Relaxed structures: Si0.8125Ge0.1875/Si0.53125Ge0.46875 on Si0.5Ge0.5(001)

Each layer is strained to the substrate's lattice, and an alloy is one quasirandom cell.

A superlattice of the two layers (Ge30Si66), relaxed in r2SCAN:
96
Lattice="7.8362 0 0 0 7.8362 0 0 0 32.7805" pbc="T T T"
Si 3.884 0.017 0.675
Si 3.932 3.903 0.674
Si 7.823 3.944 0.662
Si 0.036 7.813 0.662
Si 1.958 0 2.043
Ge 1.958 3.919 2.043
Si 5.878 3.942 2.007
Ge 5.88 7.812 2.005
Si 1.957 1.935 3.409
Ge 5.88 1.985 3.401
Si 1.961 5.901 3.407
Si 5.876 5.854 3.39
Si 3.924 5.876 4.74
Si 7.831 5.877 4.729
Si 0.024 1.958 4.762
Si 3.895 1.959 4.765
Si 0.003 3.926 6.078
Si 3.916 3.925 6.093
Si 3.923 7.829 6.092
Si 7.831 7.827 6.078
Si 5.886 -0.001 7.43
Si 1.951 3.947 7.413
Si 5.886 3.918 7.43
Si 1.951 7.808 7.413
Ge 1.931 1.963 8.77
Si 5.904 1.955 8.768
Si 1.932 5.874 8.768
Si 5.902 5.881 8.767
Si 0 5.877 10.131
Ge 3.915 5.877 10.13
Ge 3.947 1.96 10.159
Si 7.809 1.96 10.159
Si 3.943 3.927 11.522
Si 7.808 3.926 11.485
Si 0.02 7.829 11.483
Si 3.895 7.828 11.521
Ge 1.953 3.918 12.863
Si 5.88 3.949 12.861
Si 1.953 7.835 12.861
Ge 5.881 7.804 12.858
Si 1.963 1.933 14.226
Ge 5.87 1.984 14.245
Si 1.957 5.901 14.227
Si 5.877 5.854 14.254
Si 0.031 1.957 15.569
Si 3.883 1.955 15.608
Si 0.009 5.877 15.562
Si 3.907 5.879 15.581
Ge 0.024 0.003 16.943
Ge 0.035 3.914 16.941
Si 3.884 3.928 16.926
Si 3.895 7.825 16.937
Si 1.993 3.923 18.324
Ge 5.842 3.917 18.32
Si 1.987 7.829 18.324
Ge 5.848 7.834 18.339
Si 1.999 1.961 19.651
Si 5.84 1.964 19.709
Si 1.948 5.873 19.66
Si 5.889 5.87 19.71
Ge 0.016 1.986 21.023
Si 0.014 5.85 21.022
Si 3.903 1.96 21.055
Ge 3.904 5.876 21.064
Si 3.889 0.03 22.417
Si 0.03 3.946 22.413
Si 3.888 3.888 22.417
Ge 0.03 7.805 22.413
Si 1.988 0.001 23.791
Ge 5.847 0.001 23.795
Si 1.963 3.918 23.769
Ge 5.874 3.918 23.771
Ge 1.94 1.964 25.164
Ge 5.896 1.964 25.226
Ge 2.003 5.873 25.163
Ge 5.834 5.872 25.226
Si 0.018 1.96 26.581
Ge 3.899 1.964 26.631
Ge 0.019 5.877 26.579
Si 3.898 5.872 26.631
Ge 0.034 0.031 27.984
Ge 0.032 3.888 27.985
Si 3.888 3.946 27.991
Si 3.886 7.809 27.985
Si 1.986 0.002 29.38
Ge 5.85 0 29.367
Si 1.987 3.917 29.374
Ge 5.849 3.918 29.376
Si 2.001 1.964 30.716
Si 1.938 5.872 30.705
Si 5.839 1.953 30.752
Si 5.899 5.883 30.751
Ge 0.009 1.962 32.079
Si 3.912 1.959 32.108
Si 0.014 5.877 32.081
Ge 3.905 5.878 32.091
